Relaxed surfaces of In3Sc3Co4Pd2 (I4/mmm)

Miller indices refer to the conventional cell with roughly a = 4.5 Å, c = 19.1 Å. A slab's termination, or an adsorbate's site, needn't be the most stable one. Unless it was free, the lattice is the bulk crystal's, which may come from another functional.

A (001) slab (16 Co, 12 In, 8 Pd and 12 Sc atoms), relaxed in r2SCAN with the first 24 atoms held:
48
Lattice="6.2458 0 0 0 6.3979 0 0 0 32.4514" pbc="T T F"
Co 1.561 1.599 12.146
Co 4.684 1.599 12.146
Co 1.561 4.798 12.146
Co 4.684 4.798 12.146
In 0 0 13.636
In 3.123 3.199 13.636
Sc 3.123 0 13.675
Sc 0 3.199 13.675
Pd 1.561 1.599 15.375
Pd 4.684 1.599 15.375
Pd 1.561 4.798 15.375
Pd 4.684 4.798 15.375
Sc 0 0 17.076
In 3.123 0 17.115
In 0 3.199 17.115
Sc 3.123 3.199 17.076
Co 1.561 1.599 18.605
Co 4.684 1.599 18.605
Co 1.561 4.798 18.605
Co 4.684 4.798 18.605
In 0 0 20.188
Sc 3.123 0 20.188
Sc 0 3.199 20.188
In 3.123 3.199 20.188
In 0 0 7.466
Sc 3.123 0 7.476
Sc 0 3.199 7.476
In 3.123 3.199 7.466
Co 1.561 1.599 8.942
Co 4.684 1.599 8.942
Co 1.561 4.798 8.942
Co 4.684 4.798 8.942
Sc 0 0 10.568
In 3.123 0 10.559
In 0 3.199 10.559
Sc 3.123 3.199 10.568
Co 1.561 1.599 21.762
Co 4.684 1.599 21.762
Co 1.561 4.798 21.762
Co 4.684 4.798 21.762
Sc 0 0 23.326
In 3.123 0 23.296
In 0 3.199 23.296
Sc 3.123 3.199 23.326
Pd 1.561 1.599 24.852
Pd 4.684 1.599 24.852
Pd 1.561 4.798 24.852
Pd 4.684 4.798 24.852

A (001) slab (16 Co, 12 In, 8 Pd and 12 Sc atoms), relaxed in r2SCAN:
48
Lattice="6.2458 0 0 0 6.3979 0 0 0 34.1521" pbc="T T F"
Pd 1.561 1.599 7.698
Pd 4.684 1.599 7.698
In 3.123 3.28 9.146
In 0 6.317 9.146
Sc 0 3.214 9.163
Sc 3.123 6.383 9.163
Co 1.561 1.599 10.659
Co 4.684 1.599 10.659
Co 1.561 4.798 10.678
Co 4.684 4.798 10.678
Sc 0 0.002 12.261
In 3.123 0.006 12.264
In 0 3.193 12.264
Sc 3.123 3.197 12.261
Co 1.561 1.599 13.849
Co 4.684 1.599 13.849
Co 1.561 4.798 13.838
Co 4.684 4.798 13.838
In 3.123 3.201 15.336
In 0 6.396 15.336
Sc 3.123 0 15.374
Sc 0 3.199 15.374
Pd 1.561 1.599 17.075
Pd 4.684 1.599 17.075
Pd 1.561 4.798 17.077
Pd 4.684 4.798 17.077
Sc 0 0 18.778
In 3.123 0.002 18.816
In 0 3.197 18.816
Sc 3.123 3.199 18.778
Co 1.561 1.599 20.315
Co 4.684 1.599 20.315
Co 1.561 4.798 20.303
Co 4.684 4.798 20.303
Sc 0 3.201 21.891
In 3.123 3.205 21.888
In 0 6.392 21.888
Sc 3.123 6.396 21.891
Co 1.561 1.599 23.474
Co 4.684 1.599 23.474
Co 1.561 4.798 23.493
Co 4.684 4.798 23.493
Sc 0 0.015 24.989
In 3.123 0.081 25.007
In 0 3.118 25.007
Sc 3.123 3.184 24.989
Pd 1.561 4.798 26.454
Pd 4.684 4.798 26.454

A (116) slab (24 Co, 18 In, 12 Pd and 18 Sc atoms), relaxed in r2SCAN:
72
Lattice="6.2458 0 0 0 13.5927 0 0 0 26.4182" pbc="T T F"
In 3.123 11.41 7.33
In 3.123 2.26 7.516
Sc 0 11.37 7.509
Co 1.631 0.005 7.61
Co 4.614 0.005 7.61
Sc 0 2.306 7.598
Sc 0 6.713 7.603
In 3.123 6.707 7.56
Co 1.642 4.489 7.656
Co 4.604 4.489 7.656
Pd 1.643 9.056 7.66
Pd 4.603 9.056 7.66
In 0 0.084 9.7
Sc 3.123 0.049 9.762
Co 1.554 2.279 9.786
Co 4.692 2.279 9.786
In 0 4.522 9.815
Sc 3.123 4.537 9.845
Co 1.55 6.77 9.794
Co 4.695 6.77 9.794
Pd 1.559 11.322 9.781
Pd 4.687 11.322 9.782
In 0 8.962 9.891
Sc 3.123 8.978 9.894
Sc 0 2.317 12.01
In 3.123 2.341 11.979
Co 1.562 4.532 12.078
Co 4.684 4.532 12.078
Sc 0 6.78 12.075
In 3.123 6.778 12.075
Co 1.557 9.026 12.093
Co 4.689 9.026 12.093
Sc 0 11.24 12.137
Pd 1.557 13.573 12.079
Pd 4.689 13.572 12.079
In 3.123 11.213 12.163
Pd 1.566 2.238 14.339
Pd 4.68 2.238 14.339
In 0 4.597 14.255
Sc 3.123 4.57 14.282
Co 1.566 6.784 14.325
Co 4.68 6.784 14.325
In 0 9.032 14.343
Sc 3.123 9.03 14.343
Co 1.561 11.278 14.34
Co 4.685 11.278 14.34
In 0 13.469 14.439
Sc 3.123 13.493 14.408
Sc 0 6.832 16.525
In 3.123 6.849 16.527
Pd 1.564 4.488 16.637
Pd 4.682 4.488 16.637
Co 1.572 9.04 16.624
Co 4.673 9.04 16.624
Sc 0 11.273 16.573
In 3.123 11.288 16.603
Co 1.569 13.531 16.633
Co 4.677 13.531 16.633
In 3.123 2.133 16.718
Sc 0 2.168 16.656
Co 1.492 2.212 18.808
Co 4.755 2.213 18.808
Pd 1.48 6.754 18.758
Pd 4.766 6.754 18.758
Sc 3.123 9.097 18.816
Co 1.481 11.321 18.762
Co 4.765 11.321 18.762
Sc 3.123 13.504 18.82
Sc 3.123 4.44 18.909
In 0 9.103 18.858
In 0 13.55 18.902
In 0 4.4 19.088

A (114) slab (32 Co, 24 In, 16 Pd and 24 Sc atoms, net moment 0.2 μB), relaxed in r2SCAN with the first 36 atoms held:
96
Lattice="11.9124 0 0 3.4362 12.3259 0 0 0 25.3791" pbc="T T F"
Sc 2.848 2.527 10.995
In 3.738 5.6 11.017
Sc 4.566 8.69 10.995
In 5.456 11.763 11.017
Pd 12.138 1.598 11.38
Pd 12.997 4.679 11.38
Pd 13.856 7.761 11.38
Pd 14.715 10.842 11.38
In 9.484 0.677 11.743
In 11.202 6.84 11.743
Sc 10.374 3.75 11.764
Sc 12.092 9.913 11.764
Co 7.891 2.782 12.241
Co 8.75 5.863 12.241
Co 9.609 8.945 12.241
Co 10.468 12.026 12.241
In 5.363 1.826 12.69
Sc 6.222 4.907 12.69
In 7.081 7.989 12.69
Sc 7.94 11.07 12.69
Co 2.835 0.87 13.138
Co 3.694 3.952 13.138
Co 4.553 7.033 13.138
Co 5.412 10.114 13.138
In 1.242 2.975 13.636
Sc 2.07 6.065 13.615
In 2.96 9.138 13.636
Sc 3.788 12.228 13.615
Pd 10.5 2.054 13.999
Pd 11.359 5.136 13.999
Pd 12.218 8.217 13.999
Pd 13.078 11.299 13.999
Sc 7.878 1.125 14.384
In 8.705 4.215 14.362
Sc 9.596 7.288 14.384
In 10.424 10.378 14.362
In 10.367 7.135 7.6
Sc 11.111 10.202 7.603
Co 8.468 0.825 7.99
Co 8.694 9.107 8.123
Co 9.724 12.305 8.111
Co 7.956 6.319 8.172
In 6.208 8.263 8.238
In 4.569 2.035 8.33
Sc 5.384 5.188 8.425
Sc 7.093 11.291 8.354
Pd 1.928 1.218 8.868
Pd 2.779 4.089 8.857
Pd 3.685 7.352 8.875
Pd 4.483 10.298 8.877
In 11.957 3.309 8.956
In 13.766 9.449 9.032
Sc 11.189 0.186 9.098
Sc 12.958 6.336 9.152
Co 9.559 2.257 9.603
Co 10.357 5.391 9.595
Co 11.331 8.537 9.635
Co 12.107 11.562 9.605
In 7.894 4.407 10.046
In 9.563 10.596 10.15
Sc 6.978 1.415 10.152
Sc 8.715 7.56 10.178
Co 4.474 0.404 10.506
Co 5.328 3.52 10.506
Co 6.206 6.558 10.48
Co 7.043 9.676 10.49
Co 5.373 0.153 14.896
Co 6.265 3.248 14.883
Co 7.105 6.31 14.878
Co 7.989 9.426 14.879
Sc 3.746 2.307 15.199
In 4.586 5.341 15.23
Sc 5.48 8.47 15.227
In 6.247 11.504 15.339
Co 2.007 4.502 15.743
Co 1.227 1.309 15.773
Co 2.897 7.478 15.774
Co 3.709 10.504 15.78
Sc 11.407 3.472 16.227
Sc 13.145 9.586 16.284
In 10.713 0.327 16.421
In 12.29 6.548 16.355
Pd 8.822 2.415 16.496
Pd 9.644 5.699 16.519
Pd 10.425 8.624 16.529
Pd 11.439 11.851 16.498
Sc 7.056 4.636 17.023
Sc 8.82 10.906 16.955
In 6.276 1.603 17.137
In 7.843 7.777 17.055
Co 3.768 0.855 17.203
Co 4.568 3.607 17.253
Co 5.324 6.88 17.271
Co 3.897 8.733 17.386
In 2.114 2.794 17.777
Sc 3.051 5.802 17.775

A (101) slab (24 Co, 18 In, 12 Pd and 18 Sc atoms), relaxed in r2SCAN with the first 28 atoms held:
72
Lattice="8.9411 0 0 -2.2891 9.882 0 0 0 27.5759" pbc="T T F"
Pd 0.269 2.162 11.419
Pd 4.739 2.162 11.419
Sc 2.504 3.818 11.804
Sc 6.975 3.818 11.804
Co 0.269 5.308 12.149
Co 4.739 5.308 12.149
In 2.504 6.85 12.507
In 6.975 6.85 12.507
Co 0.269 8.392 12.865
Co 4.739 8.392 12.865
Sc 0.323 0 13.211
Sc 4.793 0 13.211
Pd 2.558 1.656 13.596
Pd 7.029 1.656 13.596
In 0.323 3.351 13.989
In 4.793 3.351 13.989
Co 2.558 4.802 14.326
Co 7.029 4.802 14.326
Sc 0.323 6.345 14.684
Sc 4.793 6.345 14.684
Co 2.558 7.887 15.042
Co 7.029 7.887 15.042
In 0.323 9.339 15.379
In 4.793 9.339 15.379
Pd 0.376 1.151 15.772
Pd 4.847 1.151 15.772
Sc 2.612 2.808 16.157
Sc 7.082 2.808 16.157
Sc 2.412 4.969 7.585
Sc 6.883 4.969 7.585
Co 0.163 6.508 8.055
Co 4.634 6.508 8.055
In 2.393 7.924 8.13
In 6.864 7.924 8.13
Co 0.149 9.232 8.628
Co 4.62 9.232 8.628
Sc 0.228 1.051 8.814
Sc 4.698 1.051 8.814
Pd 2.448 2.689 9.23
Pd 6.919 2.689 9.23
In 0.215 4.335 9.583
In 4.685 4.335 9.583
Co 2.456 5.808 9.966
Co 6.926 5.808 9.966
Sc 0.231 7.352 10.422
Sc 4.702 7.352 10.422
Co -2.016 8.954 10.675
Co 2.454 8.954 10.675
In 2.508 0.493 11.017
In 6.978 0.493 11.017
Co 0.383 4.277 16.545
Co 4.854 4.277 16.545
In 2.614 5.843 16.836
In 7.085 5.843 16.836
Co 0.374 7.351 17.228
Co 4.844 7.351 17.228
Sc -1.87 8.898 17.515
Sc 2.601 8.898 17.515
Pd 2.671 0.708 18.023
Pd 7.141 0.708 18.023
In 0.435 2.289 18.473
In 4.906 2.289 18.473
Co 2.698 3.749 18.527
Co 7.169 3.749 18.527
Sc 0.437 5.35 18.977
Sc 4.908 5.35 18.977
Co 2.706 6.985 19.256
Co 7.177 6.985 19.256
In 0.433 8.321 19.833
In 4.903 8.321 19.833
Pd -1.81 9.795 19.889
Pd 2.661 9.795 19.889
